Relaxed structures from a DFT study of Mn on Co's site at the basal ⟨a⟩ edge dislocation in Co (P63/mmc)

They can include metastable forms and reference structures, such as a clean host or a free molecule. Learned potentials proposed many of the starting structures, and made any amorphous part.

The defect in the dipole's cell (Co743Mn, net moment 1236.4 μB), relaxed in RPBE with the first 504 atoms held:
744
Lattice="39.1538 0 0 0.0682 24.4975 2.1788 0 0 8.7151" pbc="T T T"
Co 9.427 5.296 0.511
Co 12.111 5.293 0.528
Co 4.012 5.225 0.642
Co 6.728 5.303 0.561
Co 14.832 5.261 0.603
Co 38.115 0.956 0.746
Co 1.569 1.085 0.725
Co 4.181 1.202 0.7
Co 14.694 1.227 0.691
Co 6.795 1.272 0.68
Co 9.428 1.291 0.673
Co 12.07 1.279 0.676
Co 25.227 4.828 0.71
Co 27.77 4.785 0.712
Co 30.311 4.782 0.713
Co 32.853 4.818 0.712
Co 22.678 4.904 0.705
Co 35.397 4.888 0.71
Co 20.113 5.01 0.694
Co 37.952 4.985 0.704
Co 1.378 5.101 0.686
Co 17.511 5.135 0.667
Co 35.516 0.841 0.763
Co 5.88 9.446 0.857
Co 10.704 9.447 0.927
Co 8.297 9.457 0.914
Co 13.114 9.45 0.887
Co 8.098 3.301 1.234
Co 10.758 3.294 1.22
Co 2.815 3.167 1.345
Co 16.056 3.208 1.316
Co 5.452 3.277 1.287
Co 13.414 3.287 1.257
Co 31.605 2.765 1.446
Co 34.178 2.823 1.438
Co 36.756 2.914 1.421
Co 0.197 3.033 1.391
Co 18.688 3.068 1.37
Co 26.546 6.84 1.409
Co 29.05 6.818 1.407
Co 31.555 6.834 1.409
Co 24.046 6.899 1.417
Co 34.058 6.886 1.416
Co 21.556 6.989 1.432
Co 36.555 6.968 1.428
Co 39.034 7.077 1.449
Co 31.516 10.929 1.363
Co 33.972 10.98 1.388
Co 36.426 11.074 1.426
Co 36.335 15.195 1.408
Co 19.091 7.109 1.463
Co 2.326 7.209 1.496
Co 16.668 7.256 1.538
Co 38.873 11.199 1.466
Co 2.159 11.333 1.507
Co 16.831 11.371 1.524
Co 38.774 15.333 1.453
Co 2.073 15.455 1.482
Co 4.541 15.55 1.504
Co 7.018 15.61 1.521
Co 9.498 15.634 1.53
Co 11.977 15.621 1.527
Co 14.454 15.571 1.511
Co 4.726 7.351 1.606
Co 4.603 11.448 1.552
Co 7.053 11.51 1.598
Co 9.497 11.519 1.625
Co 11.937 11.513 1.614
Co 14.385 11.471 1.573
Co 7.105 7.394 1.748
Co 14.284 7.38 1.679
Co 9.499 7.357 1.81
Co 11.901 7.366 1.789
Co 8.084 5.301 2.708
Co 10.768 5.293 2.689
Co 13.466 5.29 2.739
Co 2.685 5.163 2.847
Co 16.184 5.202 2.819
Co 5.364 5.279 2.782
Co 24.104 8.946 2.848
Co 26.58 8.887 2.831
Co 29.059 8.865 2.824
Co 31.539 8.88 2.83
Co 34.017 8.931 2.846
Co 33.962 13.03 2.791
Co 36.408 13.135 2.837
Co 36.248 17.255 2.838
Co 36.815 0.895 2.934
Co 0.264 1.021 2.915
Co 2.875 1.147 2.892
Co 5.487 1.244 2.867
Co 16.001 1.18 2.883
Co 8.109 1.286 2.854
Co 10.75 1.288 2.852
Co 13.384 1.26 2.861
Co 26.499 4.802 2.89
Co 29.041 4.779 2.891
Co 31.582 4.795 2.891
Co 34.124 4.849 2.89
Co 23.953 4.862 2.887
Co 36.673 4.933 2.886
Co 0.084 5.042 2.875
Co 21.398 4.954 2.88
Co 18.818 5.07 2.862
Co 21.639 9.041 2.872
Co 36.488 9.019 2.867
Co 38.945 9.135 2.894
Co 19.189 9.169 2.905
Co 2.234 9.27 2.934
Co 38.848 13.268 2.879
Co 2.138 13.397 2.919
Co 38.682 17.392 2.898
Co 2 17.507 2.923
Co 4.494 17.596 2.936
Co 14.507 17.618 2.94
Co 6.996 17.656 2.944
Co 9.501 17.681 2.947
Co 12.005 17.668 2.946
Co 1.774 21.559 2.94
Co 4.356 21.657 2.92
Co 6.929 21.723 2.91
Co 12.077 21.736 2.91
Co 14.652 21.68 2.919
Co 9.502 21.751 2.907
Co 34.22 0.796 2.95
Co 16.754 9.315 2.956
Co 4.665 9.403 2.997
Co 14.325 9.43 3.032
Co 4.591 13.5 2.958
Co 14.402 13.522 2.971
Co 7.047 13.562 2.987
Co 9.499 13.581 2.998
Co 11.949 13.57 2.994
Co 35.703 21.3 3.024
Co 38.328 21.434 2.974
Co 9.501 9.449 3.107
Co 7.091 9.462 3.068
Co 11.908 9.45 3.091
Co 6.774 3.299 3.437
Co 9.428 3.297 3.399
Co 12.088 3.293 3.412
Co 1.503 3.099 3.549
Co 17.375 3.14 3.523
Co 4.133 3.23 3.496
Co 14.736 3.26 3.465
Co 32.892 2.789 3.622
Co 35.466 2.864 3.609
Co 38.051 2.971 3.586
Co 27.798 6.824 3.586
Co 30.302 6.821 3.586
Co 22.799 6.94 3.602
Co 25.295 6.865 3.591
Co 32.807 6.855 3.591
Co 35.308 6.923 3.6
Co 20.319 7.046 3.622
Co 37.798 7.02 3.615
Co 1.109 7.141 3.646
Co 32.744 10.949 3.552
Co 35.2 11.022 3.585
Co 37.65 11.134 3.625
Co 35.12 15.127 3.555
Co 37.553 15.265 3.612
Co 0.845 15.397 3.647
Co 3.142 19.59 3.646
Co 5.689 19.667 3.643
Co 8.231 19.712 3.642
Co 10.772 19.718 3.642
Co 13.314 19.685 3.644
Co 36.955 23.383 3.635
Co 0.411 23.512 3.613
Co 3.012 23.633 3.595
Co 5.606 23.722 3.579
Co 13.402 23.739 3.573
Co 15.998 23.662 3.589
Co 8.2 23.768 3.565
Co 10.802 23.773 3.561
Co 17.873 7.18 3.671
Co 3.531 7.281 3.721
Co 0.939 11.266 3.665
Co 18.051 11.304 3.68
Co 3.38 11.396 3.708
Co 15.61 11.429 3.727
Co 3.305 15.506 3.672
Co 15.69 15.533 3.68
Co 5.779 15.585 3.692
Co 8.258 15.627 3.706
Co 10.738 15.632 3.709
Co 13.216 15.601 3.699
Co 37.147 19.369 3.677
Co 0.583 19.487 3.654
Co 34.343 23.275 3.661
Co 15.473 7.331 3.782
Co 5.828 11.487 3.755
Co 8.277 11.519 3.794
Co 10.717 11.517 3.803
Co 13.16 11.499 3.775
Co 5.916 7.396 3.861
Co 13.095 7.382 3.925
Co 8.299 7.373 3.97
Co 10.701 7.354 3.988
Co 6.728 5.302 4.919
Co 9.427 5.296 4.868
Co 12.111 5.294 4.886
Co 14.694 1.227 5.049
Co 6.795 1.272 5.037
Co 9.428 1.291 5.031
Co 12.07 1.279 5.034
Co 1.378 5.101 5.043
Co 17.511 5.135 5.024
Co 4.011 5.226 4.999
Co 14.831 5.261 4.96
Co 25.342 8.911 5.017
Co 27.82 8.871 5.004
Co 30.299 8.868 5.004
Co 32.779 8.901 5.016
Co 22.87 8.989 5.038
Co 35.254 8.971 5.035
Co 35.186 13.076 4.993
Co 37.628 13.2 5.037
Co 35.048 17.182 4.961
Co 35.516 0.841 5.121
Co 38.115 0.956 5.104
Co 1.569 1.085 5.083
Co 4.181 1.202 5.058
Co 25.227 4.828 5.067
Co 27.77 4.785 5.07
Co 30.311 4.782 5.07
Co 32.853 4.818 5.07
Co 22.678 4.904 5.063
Co 35.397 4.888 5.068
Co 20.113 5.01 5.052
Co 37.952 4.985 5.061
Co 20.412 9.102 5.065
Co 37.719 9.074 5.058
Co 1.014 9.201 5.09
Co 17.97 9.241 5.106
Co 3.45 9.34 5.14
Co 0.915 13.334 5.078
Co 3.363 13.453 5.117
Co 15.628 13.481 5.131
Co 37.459 17.326 5.054
Co 0.76 17.452 5.092
Co 3.245 17.555 5.109
Co 5.744 17.63 5.119
Co 13.257 17.647 5.123
Co 8.248 17.673 5.125
Co 10.753 17.679 5.126
Co 0.477 21.499 5.134
Co 3.067 21.612 5.108
Co 5.642 21.695 5.093
Co 8.215 21.742 5.087
Co 10.789 21.749 5.087
Co 13.364 21.713 5.092
Co 5.88 9.446 5.214
Co 15.539 9.382 5.171
Co 13.114 9.45 5.245
Co 5.819 13.536 5.153
Co 8.274 13.576 5.174
Co 10.724 13.579 5.176
Co 13.175 13.552 5.164
Co 37.018 21.367 5.176
Co 10.704 9.447 5.285
Co 8.297 9.457 5.272
Co 5.452 3.278 5.645
Co 8.099 3.301 5.591
Co 10.759 3.294 5.577
Co 13.414 3.287 5.615
Co 0.197 3.033 5.748
Co 18.688 3.068 5.727
Co 2.815 3.167 5.703
Co 16.056 3.208 5.674
Co 31.516 10.929 5.72
Co 33.972 10.98 5.746
Co 6.902 23.75 5.75
Co 9.5 23.775 5.739
Co 12.103 23.761 5.744
Co 31.605 2.765 5.803
Co 34.178 2.823 5.795
Co 36.756 2.914 5.778
Co 26.546 6.84 5.767
Co 29.05 6.818 5.765
Co 31.555 6.834 5.767
Co 24.046 6.899 5.774
Co 34.058 6.886 5.774
Co 21.556 6.989 5.789
Co 36.555 6.968 5.786
Co 19.091 7.109 5.82
Co 39.034 7.077 5.806
Co 36.426 11.074 5.784
Co 38.873 11.199 5.823
Co 36.335 15.195 5.766
Co 38.774 15.333 5.81
Co 2.073 15.455 5.839
Co 38.447 19.429 5.842
Co 1.865 19.542 5.828
Co 4.416 19.633 5.823
Co 6.96 19.694 5.821
Co 9.501 19.72 5.82
Co 12.043 19.706 5.822
Co 14.587 19.655 5.824
Co 35.649 23.324 5.827
Co 38.261 23.447 5.803
Co 1.712 23.575 5.783
Co 4.309 23.683 5.766
Co 14.7 23.706 5.76
Co 2.326 7.209 5.854
Co 16.668 7.256 5.895
Co 2.159 11.333 5.865
Co 4.603 11.448 5.91
Co 16.831 11.371 5.882
Co 14.385 11.471 5.93
Co 4.541 15.55 5.861
Co 7.018 15.61 5.879
Co 9.498 15.634 5.888
Co 11.977 15.621 5.884
Co 14.454 15.571 5.869
Co 35.831 19.305 5.878
Co 4.726 7.352 5.964
Co 14.284 7.38 6.036
Co 7.053 11.51 5.956
Co 9.497 11.519 5.982
Co 11.937 11.513 5.972
Co 7.105 7.393 6.106
Co 11.901 7.366 6.147
Co 9.498 7.357 6.167
Co 10.768 5.293 7.047
Co 5.364 5.28 7.14
Co 8.084 5.301 7.065
Co 13.467 5.29 7.097
Co 33.962 13.03 7.148
Co 2.875 1.147 7.249
Co 5.487 1.244 7.225
Co 16.001 1.18 7.24
Co 8.109 1.286 7.211
Co 10.75 1.288 7.21
Co 13.385 1.26 7.218
Co 26.499 4.802 7.247
Co 29.041 4.779 7.249
Co 31.582 4.795 7.249
Co 34.124 4.849 7.248
Co 23.953 4.862 7.244
Co 36.673 4.933 7.244
Co 0.084 5.042 7.233
Co 21.398 4.954 7.237
Co 18.818 5.07 7.22
Co 2.685 5.163 7.205
Co 16.184 5.202 7.176
Co 24.104 8.946 7.205
Co 26.58 8.887 7.188
Co 29.059 8.865 7.181
Co 31.539 8.88 7.188
Co 34.017 8.931 7.204
Co 21.639 9.041 7.229
Co 36.488 9.019 7.225
Co 36.408 13.135 7.194
Co 38.848 13.268 7.237
Co 36.248 17.255 7.195
Co 34.22 0.796 7.308
Co 36.815 0.895 7.292
Co 0.264 1.021 7.273
Co 38.945 9.135 7.252
Co 19.189 9.169 7.262
Co 2.234 9.27 7.291
Co 16.754 9.314 7.314
Co 2.138 13.397 7.276
Co 4.591 13.5 7.315
Co 14.402 13.522 7.328
Co 7.047 13.562 7.345
Co 38.682 17.392 7.256
Co 2 17.507 7.28
Co 4.494 17.596 7.293
Co 14.507 17.618 7.297
Co 6.996 17.656 7.302
Co 9.501 17.681 7.305
Co 12.005 17.668 7.304
Co 38.328 21.434 7.332
Co 1.774 21.558 7.298
Co 4.356 21.658 7.278
Co 6.929 21.723 7.268
Co 12.077 21.736 7.267
Co 14.652 21.68 7.276
Co 9.502 21.751 7.265
Co 4.665 9.403 7.354
Co 14.325 9.43 7.389
Co 7.091 9.461 7.426
Co 11.908 9.45 7.449
Co 9.499 13.581 7.356
Co 11.949 13.57 7.351
Co 35.703 21.3 7.382
Co 9.501 9.449 7.464
Co 6.773 3.299 7.794
Co 9.428 3.296 7.756
Co 12.088 3.293 7.769
Co 14.736 3.26 7.823
Co 38.051 2.971 7.944
Co 1.503 3.099 7.906
Co 17.375 3.14 7.881
Co 4.133 3.23 7.853
Co 27.798 6.824 7.944
Co 30.302 6.821 7.944
Co 25.295 6.865 7.948
Co 32.807 6.855 7.948
Co 32.744 10.949 7.909
Co 35.2 11.022 7.943
Co 35.12 15.127 7.912
Co 5.605 23.722 7.937
Co 13.402 23.739 7.93
Co 15.998 23.662 7.947
Co 8.2 23.768 7.922
Co 10.802 23.773 7.919
Co 32.892 2.789 7.979
Co 35.466 2.864 7.967
Co 22.799 6.94 7.959
Co 35.308 6.923 7.958
Co 20.319 7.046 7.98
Co 37.798 7.02 7.973
Co 1.109 7.141 8.003
Co 17.873 7.18 8.028
Co 37.65 11.134 7.982
Co 0.939 11.266 8.022
Co 18.051 11.304 8.037
Co 37.553 15.265 7.969
Co 0.845 15.397 8.005
Co 3.305 15.506 8.03
Co 15.69 15.532 8.037
Co 5.779 15.585 8.049
Co 37.147 19.368 8.035
Co 0.583 19.487 8.012
Co 3.142 19.59 8.003
Co 5.689 19.667 8
Co 8.231 19.712 7.999
Co 10.772 19.718 8
Co 13.314 19.685 8.001
Co 34.343 23.275 8.018
Co 36.955 23.383 7.993
Co 0.411 23.512 7.971
Co 3.012 23.633 7.953
Co 3.531 7.281 8.078
Co 15.473 7.33 8.139
Co 3.38 11.396 8.066
Co 15.61 11.429 8.085
Co 5.828 11.487 8.112
Co 13.16 11.5 8.132
Co 8.258 15.627 8.063
Co 10.738 15.632 8.067
Co 13.216 15.601 8.056
Co 5.916 7.397 8.218
Co 8.276 11.519 8.152
Co 10.717 11.517 8.16
Co 8.298 7.372 8.327
Co 10.701 7.354 8.346
Co 13.095 7.382 8.282
Co 35.186 13.076 9.35
Co 35.048 17.182 9.318
Co 25.342 8.911 9.374
Co 27.82 8.871 9.362
Co 30.299 8.868 9.361
Co 32.779 8.901 9.373
Co 22.87 8.989 9.395
Co 35.254 8.971 9.392
Co 20.412 9.102 9.423
Co 37.719 9.074 9.416
Co 1.014 9.201 9.448
Co 37.628 13.2 9.395
Co 0.915 13.334 9.435
Co 37.459 17.326 9.411
Co 0.76 17.452 9.449
Co 5.642 21.695 9.45
Co 8.215 21.742 9.444
Co 10.789 21.749 9.444
Co 13.364 21.713 9.449
Co 17.97 9.241 9.464
Co 3.45 9.34 9.498
Co 15.539 9.382 9.529
Co 3.363 13.453 9.475
Co 5.819 13.536 9.511
Co 15.628 13.481 9.489
Co 8.274 13.576 9.531
Co 10.724 13.579 9.534
Co 13.175 13.551 9.521
Co 3.245 17.555 9.466
Co 5.744 17.63 9.477
Co 13.257 17.647 9.48
Co 8.248 17.673 9.482
Co 10.753 17.679 9.484
Co 37.018 21.367 9.533
Co 0.477 21.499 9.492
Co 3.066 21.612 9.465
Co 1.712 23.575 10.14
Co 4.309 23.683 10.124
Co 6.902 23.75 10.108
Co 14.7 23.706 10.117
Co 9.5 23.776 10.097
Co 12.103 23.761 10.102
Co 35.831 19.305 10.236
Co 38.447 19.429 10.2
Co 1.865 19.542 10.185
Co 4.416 19.632 10.18
Co 6.96 19.694 10.178
Co 9.501 19.72 10.178
Co 12.043 19.706 10.179
Co 14.587 19.655 10.181
Co 35.649 23.324 10.184
Co 38.261 23.447 10.16
Co 19.925 0.986 0.743
Co 17.309 1.121 0.718
Co 27.728 0.736 0.795
Co 30.33 0.73 0.793
Co 25.128 0.774 0.779
Co 32.925 0.763 0.779
Co 22.531 0.865 0.763
Co 23.881 2.837 1.433
Co 26.456 2.774 1.444
Co 29.033 2.751 1.447
Co 21.295 2.939 1.409
Co 26.615 10.935 1.363
Co 29.065 10.918 1.355
Co 24.161 10.993 1.39
Co 21.711 11.097 1.432
Co 21.813 15.214 1.41
Co 19.269 11.232 1.478
Co 19.375 15.362 1.458
Co 16.922 15.484 1.489
Co 29.073 17.143 2.545
Co 26.668 17.12 2.576
Co 31.475 17.111 2.585
Co 26.628 12.987 2.745
Co 29.069 12.981 2.727
Co 31.511 12.982 2.747
Co 24.27 17.11 2.711
Co 33.855 17.12 2.712
Co 24.178 13.041 2.79
Co 21.734 13.157 2.838
Co 21.892 17.282 2.838
Co 21.229 0.92 2.931
Co 18.617 1.054 2.909
Co 19.296 13.299 2.886
Co 16.853 13.429 2.931
Co 19.465 17.419 2.9
Co 16.997 17.534 2.926
Co 17.234 21.588 2.938
Co 26.425 0.749 2.969
Co 29.03 0.727 2.974
Co 31.629 0.741 2.965
Co 23.832 0.813 2.952
Co 22.475 21.312 3.027
Co 19.836 21.464 2.974
Co 27.76 21.206 3.132
Co 30.422 21.201 3.125
Co 33.069 21.208 3.079
Co 25.112 21.252 3.1
Co 30.276 15.044 3.432
Co 27.868 15.053 3.428
Co 27.841 10.923 3.536
Co 30.29 10.92 3.536
Co 25.458 15.046 3.478
Co 32.69 15.041 3.481
Co 25.169 2.802 3.619
Co 27.745 2.757 3.625
Co 30.32 2.753 3.626
Co 22.59 2.884 3.601
Co 19.995 3 3.57
Co 22.935 11.04 3.589
Co 25.388 10.959 3.553
Co 20.489 11.162 3.633
Co 23.027 15.142 3.555
Co 20.595 15.291 3.615
Co 15.86 19.616 3.647
Co 21.217 23.407 3.63
Co 18.601 23.545 3.607
Co 18.15 15.426 3.653
Co 34.495 19.244 3.731
Co 21.004 19.396 3.68
Co 18.418 19.517 3.656
Co 26.461 23.236 3.68
Co 29.098 23.211 3.683
Co 31.732 23.221 3.679
Co 23.831 23.294 3.663
Co 23.659 19.249 3.766
Co 31.78 19.194 3.81
Co 26.452 19.199 3.851
Co 29.11 19.201 3.855
Co 27.873 17.135 4.729
Co 30.28 17.132 4.734
Co 25.474 17.12 4.8
Co 32.667 17.098 4.819
Co 25.403 13.006 4.945
Co 27.849 12.984 4.91
Co 30.289 12.979 4.912
Co 32.736 12.998 4.946
Co 22.954 13.093 4.994
Co 20.514 13.226 5.041
Co 23.091 17.184 4.964
Co 30.332 0.73 5.149
Co 25.129 0.776 5.139
Co 32.926 0.764 5.136
Co 22.529 0.863 5.12
Co 19.923 0.986 5.099
Co 17.309 1.121 5.075
Co 18.075 13.367 5.087
Co 20.687 17.352 5.055
Co 18.235 17.481 5.094
Co 15.753 17.58 5.113
Co 18.53 21.53 5.131
Co 15.941 21.639 5.105
Co 27.729 0.734 5.152
Co 34.387 21.243 5.229
Co 21.147 21.393 5.175
Co 26.432 21.214 5.307
Co 29.095 21.208 5.31
Co 31.75 21.198 5.282
Co 23.79 21.257 5.251
Co 26.664 15.044 5.625
Co 31.481 15.037 5.631
Co 29.072 15.052 5.603
Co 26.615 10.936 5.72
Co 29.065 10.918 5.713
Co 24.161 10.993 5.747
Co 24.244 15.084 5.692
Co 33.904 15.072 5.696
Co 23.881 2.837 5.79
Co 26.458 2.773 5.802
Co 29.033 2.751 5.805
Co 21.295 2.939 5.766
Co 21.711 11.097 5.79
Co 19.269 11.232 5.835
Co 21.811 15.212 5.769
Co 19.374 15.361 5.815
Co 16.922 15.484 5.846
Co 19.706 19.459 5.843
Co 17.136 19.57 5.83
Co 22.523 23.347 5.823
Co 19.906 23.477 5.796
Co 17.298 23.608 5.776
Co 22.321 19.323 5.878
Co 25.143 23.25 5.852
Co 27.777 23.22 5.859
Co 30.418 23.213 5.86
Co 33.04 23.241 5.85
Co 25.05 19.223 5.961
Co 27.762 19.205 6.016
Co 30.439 19.2 6.017
Co 33.138 19.203 5.951
Co 26.67 17.12 6.924
Co 29.072 17.148 6.902
Co 31.475 17.112 6.943
Co 24.177 13.043 7.147
Co 26.63 12.989 7.102
Co 29.069 12.981 7.085
Co 31.511 12.982 7.104
Co 24.289 17.138 7.054
Co 33.855 17.119 7.07
Co 21.733 13.156 7.197
Co 19.296 13.298 7.243
Co 21.896 17.273 7.194
Co 26.428 0.749 7.324
Co 29.033 0.731 7.33
Co 31.63 0.742 7.323
Co 23.829 0.812 7.307
Co 21.227 0.925 7.288
Co 18.617 1.055 7.267
Co 16.853 13.428 7.288
Co 19.467 17.42 7.257
Co 16.997 17.534 7.284
Co 19.83 21.466 7.328
Co 17.233 21.588 7.296
Co 33.069 21.208 7.436
Co 22.451 21.325 7.382
Co 25.112 21.2 7.487
Co 27.78 21.211 7.486
Co 30.429 21.206 7.479
Co 25.457 15.046 7.831
Co 30.277 15.045 7.789
Co 32.691 15.041 7.839
Co 27.869 15.054 7.789
Co 19.995 3.001 7.928
Co 27.841 10.923 7.893
Co 30.29 10.92 7.893
Co 22.935 11.04 7.946
Co 25.388 10.959 7.909
Co 23.028 15.142 7.91
Co 25.169 2.801 7.976
Co 27.745 2.756 7.982
Co 30.321 2.755 7.984
Co 22.59 2.883 7.959
Co 20.489 11.162 7.991
Co 20.595 15.289 7.973
Co 18.15 15.426 8.011
Co 20.998 19.394 8.032
Co 18.418 19.517 8.014
Co 15.86 19.616 8.005
Co 26.46 23.23 8.03
Co 29.099 23.215 8.041
Co 31.732 23.222 8.037
Co 23.831 23.294 8.01
Co 21.213 23.41 7.989
Co 18.6 23.545 7.965
Co 23.632 19.25 8.062
Co 26.466 19.203 8.146
Co 34.496 19.244 8.088
Co 29.111 19.21 8.201
Co 31.78 19.196 8.168
Co 25.475 17.079 9.145
Co 30.275 17.131 9.09
Co 27.864 17.154 9.088
Co 32.665 17.099 9.176
Co 25.404 13.005 9.302
Co 27.85 12.982 9.267
Co 30.29 12.979 9.269
Co 32.736 12.998 9.304
Co 23.105 17.197 9.315
Co 22.953 13.093 9.35
Co 20.514 13.227 9.399
Co 18.075 13.367 9.445
Co 20.689 17.349 9.409
Co 18.237 17.481 9.452
Co 15.753 17.58 9.47
Co 21.136 21.395 9.531
Co 18.53 21.529 9.49
Co 15.941 21.639 9.463
Co 31.749 21.198 9.642
Co 34.387 21.243 9.587
Co 23.753 21.307 9.588
Co 26.47 21.249 9.65
Co 29.107 21.214 9.665
Co 26.665 15.041 9.987
Co 31.481 15.037 9.988
Co 29.072 15.053 9.959
Co 24.245 15.076 10.05
Co 33.904 15.072 10.053
Co 17.298 23.608 10.134
Co 22.302 19.317 10.233
Co 19.71 19.457 10.201
Co 17.137 19.57 10.187
Co 25.143 23.246 10.207
Co 27.785 23.227 10.219
Co 30.421 23.217 10.22
Co 33.04 23.241 10.208
Co 22.516 23.351 10.182
Co 19.905 23.479 10.155
Mn 25.061 19.222 10.304
Co 33.14 19.204 10.308
Co 27.815 19.208 10.384
Co 30.432 19.198 10.375
